Relaxed structures from a DFT study of the fcc Cu(111) / 15 atomic planes of Ta-terminated rock-salt TaN(111) / fcc Cu(111) junction

They can include metastable forms and reference structures, such as a clean host or a free molecule. Learned potentials proposed many of the starting structures, and made any amorphous part.

One of the parted halves (Cu64N63Ta72), relaxed in r2SCAN with the first 26 atoms held:
199
Lattice="9.1866 0 0 -4.5933 7.9558 0 0 0 53" pbc="T T F"
Cu 5.3 0.204 6.5
Cu 2.827 0.816 6.5
Cu 0.353 1.428 6.5
Cu 7.067 2.04 6.5
Cu 4.593 2.652 6.5
Cu 2.12 3.264 6.5
Cu -0.353 3.876 6.5
Cu 6.36 4.488 6.5
Cu 3.887 5.1 6.5
Cu 1.413 5.712 6.5
Cu -1.06 6.324 6.5
Cu -3.533 6.936 6.5
Cu 3.18 7.548 6.5
Cu 1.413 0.408 8.553
Cu 8.127 1.02 8.553
Cu 5.653 1.632 8.553
Cu 3.18 2.244 8.553
Cu 0.707 2.856 8.553
Cu -1.767 3.468 8.553
Cu 4.947 4.08 8.553
Cu 2.473 4.692 8.553
Cu 0 5.304 8.553
Cu -2.473 5.916 8.553
Cu 4.24 6.528 8.553
Cu 1.767 7.14 8.553
Cu -0.707 7.752 8.553
Cu 6.72 0.57 10.595
Cu 4.235 1.225 10.596
Cu 1.753 1.841 10.622
Cu -0.719 2.428 10.62
Cu 6 3.031 10.587
Cu 3.51 3.669 10.593
Cu 1.019 4.279 10.602
Cu -1.424 4.886 10.593
Cu 5.31 5.509 10.584
Cu 2.827 6.104 10.591
Cu 0.35 6.725 10.57
Cu -2.098 7.366 10.592
Cu -4.584 7.948 10.618
Cu 5.247 0.186 12.621
Cu 7.014 1.909 12.647
Cu 4.541 2.702 12.637
Cu 6.323 4.41 12.611
Cu 3.95 5.105 12.611
Cu 1.414 5.748 12.621
Cu -1.029 6.287 12.622
Cu -3.402 6.951 12.634
Cu 2.84 0.905 12.702
Cu 0.342 1.421 12.699
Cu 2.027 3.354 12.666
Cu -0.459 3.837 12.706
Cu 3.236 7.476 12.691
Cu 5.163 1.607 14.691
Cu 2.993 2.65 14.742
Cu 7.07 3.09 14.724
Cu 2.702 5.069 14.67
Cu 0.186 5.248 14.713
Cu -2.27 5.498 14.66
Cu 4.668 6.461 14.676
Cu 1.687 7.312 14.711
Cu -0.872 7.583 14.722
Cu 1.503 0.538 14.792
Cu 8.169 0.839 14.796
Cu 0.486 2.862 14.81
Ta 4.922 4.092 16.398
Ta -2.728 6.745 16.835
Ta 3.34 6.71 16.845
Ta 3.43 1.349 16.919
Ta 6.474 1.34 16.895
Ta -1.163 4.124 16.862
Ta 1.813 4.065 16.851
Ta 0.327 6.722 16.882
Ta 0.335 1.374 17.042
N 4.944 2.508 17.859
N -2.799 4.898 17.972
N 3.472 4.882 17.987
N -1.306 2.401 18.066
N 1.972 2.363 18.1
N 0.341 4.975 18.168
N 4.9 7.364 18.168
N -1.206 7.451 18.219
N 1.839 7.477 18.226
Ta 1.808 0.514 19.278
Ta 4.906 0.629 19.29
Ta 8.009 0.55 19.276
Ta 0.324 3.135 19.34
Ta 3.492 3.17 19.4
Ta 6.361 3.167 19.402
Ta 4.965 5.569 19.427
Ta -1.249 5.646 19.504
Ta 1.911 5.663 19.501
N 3.474 6.717 20.487
N 0.328 6.78 20.512
N 0.366 1.336 20.634
N 3.341 1.282 20.69
N 6.432 1.295 20.717
N -2.776 6.762 20.665
N -1.167 3.756 20.773
N 1.81 3.808 20.8
N 4.874 3.887 20.917
Ta -2.664 4.872 21.835
Ta 0.266 4.957 21.947
Ta 3.262 4.976 21.931
Ta 1.943 7.358 21.957
Ta 4.797 7.514 22.002
Ta 8.046 1.97 22.07
Ta 1.841 2.059 22.143
Ta 4.771 2.108 22.136
Ta -1.155 7.423 22.051
N 6.441 3.048 23.102
N 0.289 3.195 23.18
N 4.877 5.627 23.222
N 5.1 0.371 23.261
N 3.309 3.201 23.297
N 1.765 0.17 23.367
N -1.373 5.581 23.368
N 1.845 5.617 23.425
N 7.883 0.254 23.502
Ta 3.386 1.206 24.413
Ta 0.21 6.585 24.387
Ta 0.281 1.353 24.532
Ta -1.313 3.717 24.591
Ta 4.966 3.798 24.607
Ta 6.429 1.397 24.67
Ta 1.756 3.783 24.71
Ta -2.955 6.403 24.71
Ta 3.444 6.446 24.748
N 1.742 7.416 25.735
N 1.893 1.917 25.833
N 0.224 4.813 25.763
N -1.279 7.406 25.776
N 3.341 4.6 25.94
N -4.247 7.594 25.917
N -1.136 2.027 26.038
N 4.734 2.007 25.952
N -2.687 4.719 26.016
Ta 6.375 2.892 27.088
Ta 4.834 5.694 27.093
Ta 7.872 0.122 27.158
Ta 4.849 0.158 27.232
Ta 3.177 2.907 27.237
Ta 0.437 3.034 27.15
Ta -1.055 5.708 27.212
Ta 1.773 5.653 27.211
Ta 1.908 0.316 27.297
N -1.231 3.836 28.342
N 0.19 1.216 28.355
N 6.472 1.181 28.427
N 4.874 3.851 28.364
N -2.767 6.334 28.42
N 3.516 1.267 28.601
N 1.883 3.908 28.65
N 3.422 6.461 28.609
N 0.372 6.477 28.725
Ta -1.335 7.4 29.742
Ta 1.787 1.983 29.774
Ta -1.179 2.146 29.83
Ta 5.09 2.159 29.819
Ta 6.44 4.621 29.817
Ta -4.102 7.476 29.763
Ta 0.199 4.595 29.871
Ta 3.56 4.676 29.914
Ta 1.927 7.527 29.922
N 1.857 5.597 30.799
N 4.798 0.322 31.105
N 3.378 2.814 31.115
N -1.263 5.727 31.146
N 8.211 0.351 31.185
N 0.447 2.821 31.238
N 5.07 5.759 31.175
N 1.919 0.327 31.256
N 6.518 2.959 31.339
Ta 6.492 1.06 32.309
Ta -1.04 3.91 32.324
Ta 4.876 3.91 32.332
Ta 1.943 4.011 32.326
Ta 0.512 6.427 32.322
Ta 3.308 6.434 32.306
Ta 3.404 1.169 32.598
Ta -2.686 6.577 32.625
Ta 0.465 1.142 32.651
N -1.185 2.093 33.642
N 5.027 2.109 33.65
N -2.675 4.688 33.647
N 1.933 2.335 33.693
N 0.393 4.732 33.744
N 3.455 4.745 33.745
N 4.741 7.244 33.702
N -0.929 7.268 33.694
N 1.922 7.392 33.748
Ta 1.937 0.318 34.825
Ta 1.921 5.622 34.918
Ta 4.985 0.383 34.982
Ta 8.05 0.383 34.999
Ta 0.341 2.94 34.984
Ta 3.499 2.936 34.988
Ta 6.517 2.966 34.974
Ta -1.193 5.595 34.985
Ta 5.043 5.589 34.986

One of the parted halves (Cu65), relaxed in r2SCAN with the first 26 atoms held:
65
Lattice="9.1866 0 0 -4.5933 7.9558 0 0 0 53" pbc="T T F"
Cu 5.696 0.028 43.256
Cu 3.222 0.64 43.256
Cu 0.749 1.252 43.256
Cu 7.462 1.864 43.256
Cu 4.989 2.476 43.256
Cu 2.516 3.088 43.256
Cu 0.043 3.7 43.256
Cu -2.431 4.312 43.256
Cu 4.282 4.924 43.256
Cu 1.809 5.536 43.256
Cu -0.664 6.148 43.256
Cu -3.137 6.76 43.256
Cu 3.576 7.372 43.256
Cu 7.109 0.436 45.309
Cu 4.636 1.048 45.309
Cu 2.163 1.66 45.309
Cu -0.311 2.272 45.309
Cu 6.402 2.884 45.309
Cu 3.929 3.496 45.309
Cu 1.456 4.108 45.309
Cu -1.017 4.72 45.309
Cu 5.696 5.332 45.309
Cu 3.222 5.944 45.309
Cu 0.749 6.556 45.309
Cu -1.724 7.168 45.309
Cu -4.197 7.78 45.309
Cu 5.692 0.037 37.138
Cu 3.22 0.649 37.139
Cu 0.746 1.261 37.138
Cu 7.459 1.873 37.139
Cu 4.986 2.485 37.138
Cu 2.513 3.097 37.138
Cu 0.039 3.709 37.139
Cu -2.434 4.321 37.139
Cu 4.28 4.933 37.138
Cu 1.806 5.545 37.138
Cu -0.667 6.157 37.139
Cu -3.14 6.769 37.139
Cu 3.573 7.381 37.138
Cu 7.106 0.443 39.166
Cu 4.633 1.056 39.166
Cu 2.159 1.668 39.166
Cu -0.314 2.28 39.166
Cu 6.4 2.891 39.167
Cu 3.927 3.504 39.166
Cu 1.454 4.115 39.166
Cu -1.02 4.728 39.167
Cu 5.693 5.339 39.166
Cu 3.219 5.952 39.166
Cu 0.746 6.564 39.166
Cu -1.727 7.176 39.166
Cu -4.2 7.787 39.166
Cu 1.808 0.236 41.212
Cu 8.521 0.848 41.212
Cu 6.048 1.46 41.212
Cu 3.574 2.072 41.212
Cu 1.101 2.684 41.212
Cu -1.373 3.296 41.212
Cu 5.341 3.908 41.212
Cu 2.868 4.519 41.212
Cu 0.395 5.132 41.211
Cu -2.079 5.744 41.212
Cu 4.634 6.356 41.212
Cu 2.161 6.968 41.212
Cu -0.312 7.58 41.212
